Relaxed structures from a DFT study of the reaction O-H* + SnMe(NMe2)3 → O-SnMe(NMe2)2* + HNMe2 (first ligand exchange) on hydroxylated wurtzite ZnO(0001), with 5.6 bridging OH per nm²

They can include metastable forms and reference structures, such as a clean host or a free molecule. Learned potentials proposed many of the starting structures, and made any amorphous part.

A slab (C5H26N2O54SnZn48), relaxed in r2SCAN+rVV10 with the first 54 atoms held:
136
Lattice="11.174 0 0 -5.587 9.677 0 0 0 30" pbc="T T F"
H 0.863 1.576 6
H 6.45 1.576 6
H 0.863 4.802 6
H 6.45 4.802 6
H 0.863 8.027 6
H 6.45 8.027 6
O 0.86 1.577 6.964
O 6.447 1.577 6.964
O 3.672 3.197 6.997
O 9.259 3.197 6.997
O 0.86 4.803 6.964
O 6.447 4.803 6.964
O -1.915 6.423 6.997
O 3.672 6.423 6.997
O 0.86 8.028 6.964
O 6.447 8.029 6.964
O -1.915 9.648 6.997
O 3.672 9.648 6.997
Zn 4.475 1.585 7.592
Zn 10.062 1.585 7.592
Zn 1.898 3.19 7.626
Zn 7.486 3.19 7.626
Zn -1.112 4.81 7.592
Zn 4.475 4.81 7.592
Zn -3.688 6.416 7.626
Zn 1.898 6.416 7.626
Zn -1.112 8.036 7.592
Zn 4.475 8.036 7.592
Zn -3.688 9.642 7.626
Zn 1.898 9.642 7.626
O 4.606 1.587 9.586
O 10.193 1.587 9.586
O 1.752 3.179 9.559
O 7.339 3.179 9.559
O -0.981 4.812 9.586
O 4.606 4.812 9.586
O 1.752 6.405 9.559
O 7.339 6.405 9.559
O -0.981 8.038 9.586
O 4.606 8.038 9.586
O -3.836 9.63 9.559
O 1.752 9.63 9.559
Zn 3.638 3.2 10.166
Zn 9.225 3.2 10.166
Zn -1.949 6.425 10.166
Zn 3.638 6.425 10.166
Zn -1.949 9.651 10.166
Zn 3.638 9.651 10.166
Zn 0.864 1.565 10.272
Zn 6.451 1.565 10.272
Zn 0.864 4.791 10.272
Zn 6.451 4.79 10.272
Zn 0.864 8.016 10.272
Zn 6.451 8.016 10.272
O 9.176 0.002 12.14
O 3.584 3.196 12.12
O 9.167 3.217 12.134
O 3.587 6.424 12.128
O -2.001 6.466 12.129
O -1.959 9.616 12.126
O 0.879 1.541 12.239
O 6.486 1.591 12.219
O 0.875 4.77 12.236
O 6.468 4.778 12.222
O 0.903 8.03 12.242
O 6.436 8.008 12.215
Zn 4.572 1.58 12.657
Zn 10.132 1.617 12.711
Zn -1.055 4.84 12.675
Zn 4.561 4.808 12.686
Zn 4.531 8.05 12.699
Zn -0.996 8.027 12.786
Zn 1.792 3.153 12.914
Zn 1.78 6.395 12.923
Zn 7.353 6.399 12.918
Zn -3.769 9.584 12.885
Zn 7.369 3.187 13
Zn 1.778 9.667 12.959
O 4.528 1.605 14.561
O 4.504 4.817 14.609
O -1.069 4.942 14.597
O 4.453 8.094 14.633
O 10.146 1.713 14.662
O -0.922 8.024 14.733
O 1.779 6.301 14.93
O 7.31 6.407 14.89
O -3.726 9.514 14.87
O 7.383 0.053 14.963
O 1.787 3.075 14.963
O 7.392 3.208 14.994
Zn 9.297 0.079 15.33
Zn 3.722 3.189 15.318
Zn 3.7 6.429 15.322
Zn 3.758 0.002 15.366
Zn 0.78 1.409 15.362
Zn -1.878 3.332 15.386
Zn 0.706 4.688 15.38
Zn -1.98 6.498 15.354
Zn 0.884 8.036 15.545
Zn 6.233 7.995 15.536
Zn 6.25 4.808 15.581
Zn 6.187 1.587 15.656
O 10.944 0.097 16.643
O 5.259 3.243 16.691
O 5.268 6.471 16.684
O 4.977 0.271 16.897
O -0.529 3.884 16.86
O -1.514 6.563 17.304
H -0.214 3.241 17.503
H -1.092 5.703 17.483
H -3.519 8.917 17.493
H 10.963 0.08 17.604
H 5.116 3.078 17.627
H 5.178 6.492 17.64
N 1.142 7.814 17.552
H 7.397 0.131 17.723
H 0.897 5.717 17.738
H 2.58 6.265 17.735
H 3.11 8.591 17.669
C 1.561 6.515 18.072
C 2.099 8.808 18.051
Sn -0.902 8.423 18.163
C -3.032 8.782 18.46
H 2.423 0.017 19.045
H -3.483 7.934 18.975
H 2.143 8.795 19.147
H 1.571 6.521 19.171
H 6.019 0.832 19.931
N -0.225 8.522 20.145
C 5.444 0.212 20.626
H -1.103 6.69 20.688
H 4.459 0.696 20.769
C -1.018 7.717 21.055
H -2.042 8.1 21.218
H 5.955 0.244 21.599
H -0.535 7.674 22.042
